Relaxed structures: K(110) on LaScO3(010) (orthorhombic perovskite structure)

The metal film is strained to fit the substrate, and the learned potential PET-MAD placed it. DFT then relaxed the substrate's upper half and the film's two nearest planes, with the rest of the film rigid.

The strained film alone (24 K atoms), relaxed in r2SCAN+rVV10:
24
Lattice="5.6646 0 0 0 23.103 0 0 0 40.0148" pbc="T T F"
K 2.748 15.204 23.319
K 5.657 3.791 23.436
K 2.731 7.614 23.412
K 0.021 18.99 23.449
K 5.608 11.387 23.631
K 2.895 22.938 23.575
K 5.502 15.212 26.95
K 2.712 3.597 27.024
K 5.49 7.456 27.005
K 2.729 19.058 27.03
K 2.664 11.326 27.116
K 5.589 22.887 27.09
K 5.357 3.417 30.712
K 2.524 7.267 30.712
K 5.357 11.118 30.712
K 2.524 14.968 30.712
K 5.357 18.819 30.712
K 2.524 22.669 30.712
K 2.524 3.417 34.46
K 5.357 7.267 34.46
K 2.524 11.118 34.46
K 5.357 14.968 34.46
K 2.524 18.819 34.46
K 5.357 22.669 34.46

The substrate's slab alone (32 La, 96 O and 32 Sc atoms), relaxed in r2SCAN+rVV10:
160
Lattice="5.6646 0 0 0 23.103 0 0 0 40.0148" pbc="T T F"
Sc 2.74 2.979 5.5
Sc 2.74 8.755 5.5
Sc 2.74 14.53 5.5
Sc 2.74 20.306 5.5
O 1.393 1.767 5.837
O 1.393 7.543 5.837
O 1.393 13.319 5.837
O 1.393 19.094 5.837
O 1.782 4.508 5.894
O 1.782 10.283 5.894
O 1.782 16.059 5.894
O 1.782 21.835 5.894
O 3.546 2.675 7.278
O 3.546 8.45 7.278
O 3.546 14.226 7.278
O 3.546 20.002 7.278
La 2.696 0.259 7.429
La 0.179 3.242 7.424
La 2.696 6.034 7.429
La 0.179 9.017 7.424
La 2.696 11.81 7.429
La 0.179 14.793 7.424
La 2.696 17.586 7.429
La 0.179 20.569 7.424
O 4.959 5.476 7.501
O 4.959 11.252 7.501
O 4.959 17.028 7.501
O 4.959 22.804 7.501
O 1.191 1.709 8.992
O 1.659 4.567 9.017
O 1.191 7.485 8.992
O 1.659 10.343 9.017
O 1.191 13.261 8.992
O 1.659 16.119 9.017
O 1.191 19.037 8.992
O 1.659 21.894 9.017
Sc 5.61 0.015 9.402
Sc 5.61 5.791 9.402
Sc 5.61 11.566 9.402
Sc 5.61 17.342 9.402
Sc 2.867 2.889 9.463
Sc 2.867 8.665 9.463
Sc 2.867 14.441 9.463
Sc 2.867 20.216 9.463
O 3.99 1.208 9.883
O 4.49 4.072 9.923
O 3.99 6.984 9.883
O 4.49 9.847 9.923
O 3.99 12.759 9.883
O 4.49 15.623 9.923
O 3.99 18.535 9.883
O 4.49 21.399 9.923
O 2.289 3.058 11.447
O 2.289 8.834 11.447
O 2.289 14.61 11.447
O 2.289 20.385 11.447
O 0.55 0.185 11.461
La 5.61 2.636 11.471
La 2.88 5.53 11.47
O 0.55 5.961 11.461
La 5.61 8.411 11.471
La 2.88 11.305 11.47
O 0.55 11.737 11.461
La 5.61 14.187 11.471
La 2.88 17.081 11.47
O 0.55 17.512 11.461
La 5.61 19.963 11.471
La 2.88 22.857 11.47
O 3.99 1.18 13.063
O 4.507 4.068 13.063
O 3.99 6.956 13.063
O 4.507 9.844 13.063
O 3.99 12.732 13.063
O 4.507 15.619 13.063
O 3.99 18.507 13.063
O 4.507 21.395 13.063
Sc 0 0 13.481
Sc 2.832 2.888 13.481
Sc 0 5.776 13.481
Sc 2.832 8.664 13.481
Sc 0 11.552 13.481
Sc 2.832 14.439 13.481
Sc 0 17.327 13.481
Sc 2.832 20.215 13.481
O 1.153 1.713 13.89
O 1.678 4.601 13.873
O 1.153 7.489 13.89
O 1.678 10.376 13.873
O 1.153 13.264 13.89
O 1.678 16.152 13.873
O 1.153 19.04 13.89
O 1.678 21.928 13.873
La 2.777 0.25 15.483
O 3.38 2.701 15.498
La 0.045 3.132 15.486
O 5.122 5.603 15.512
La 2.777 6.025 15.483
O 3.38 8.477 15.498
La 0.045 8.907 15.486
O 5.122 11.379 15.512
La 2.777 11.801 15.483
O 3.38 14.253 15.498
La 0.045 14.683 15.486
O 5.122 17.155 15.512
La 2.777 17.577 15.483
O 3.38 20.028 15.498
La 0.045 20.459 15.486
O 5.122 22.93 15.512
O 1.657 4.589 17.029
O 1.657 10.365 17.029
O 1.657 16.141 17.029
O 1.657 21.916 17.029
O 1.157 1.677 17.072
O 1.157 7.453 17.072
O 1.157 13.229 17.072
O 1.157 19.005 17.072
Sc 0.034 5.772 17.495
Sc 0.034 11.548 17.495
Sc 0.034 17.324 17.495
Sc 0.034 23.1 17.495
Sc 2.776 2.871 17.555
Sc 2.776 8.647 17.555
Sc 2.776 14.423 17.555
Sc 2.776 20.198 17.555
O 4.49 4.096 17.941
O 4.49 9.871 17.941
O 4.49 15.647 17.941
O 4.49 21.423 17.941
O 4.023 1.177 17.966
O 4.023 6.953 17.966
O 4.023 12.729 17.966
O 4.023 18.505 17.966
La 5.526 2.628 19.528
O 2.125 3.187 19.455
La 3.012 5.421 19.533
La 5.526 8.404 19.528
O 2.125 8.962 19.455
La 3.012 11.196 19.533
La 5.526 14.18 19.528
O 2.125 14.738 19.455
La 3.012 16.972 19.533
La 5.526 19.955 19.528
O 2.125 20.514 19.455
La 3.012 22.748 19.533
O 0.714 0.211 19.677
O 0.714 5.987 19.677
O 0.714 11.763 19.677
O 0.714 17.538 19.677
O 4.227 1.119 21.12
O 4.613 4.155 21.062
O 4.227 6.895 21.12
O 4.613 9.93 21.062
O 4.227 12.671 21.12
O 4.613 15.706 21.062
O 4.227 18.447 21.12
O 4.613 21.482 21.062
Sc 5.573 5.682 21.456
Sc 5.573 11.458 21.456
Sc 5.573 17.234 21.456
Sc 5.573 23.01 21.456

The strained film alone (24 K atoms), relaxed in r2SCAN+rVV10:
24
Lattice="5.6646 0 0 0 23.103 0 0 0 40.0148" pbc="T T F"
K 0.012 3.423 23.968
K 2.844 7.273 23.968
K 0.012 11.124 23.968
K 2.844 14.974 23.968
K 0.012 18.825 23.968
K 2.844 22.675 23.968
K 2.817 3.414 27.605
K 5.65 7.264 27.605
K 2.817 11.115 27.605
K 5.65 14.965 27.605
K 2.817 18.816 27.605
K 5.65 22.666 27.605
K 5.649 3.408 31.232
K 2.816 7.258 31.232
K 5.649 11.109 31.232
K 2.816 14.959 31.232
K 5.649 18.81 31.232
K 2.816 22.66 31.232
K 2.817 3.408 34.981
K 5.649 7.258 34.981
K 2.817 11.109 34.981
K 5.649 14.959 34.981
K 2.817 18.81 34.981
K 5.649 22.66 34.981
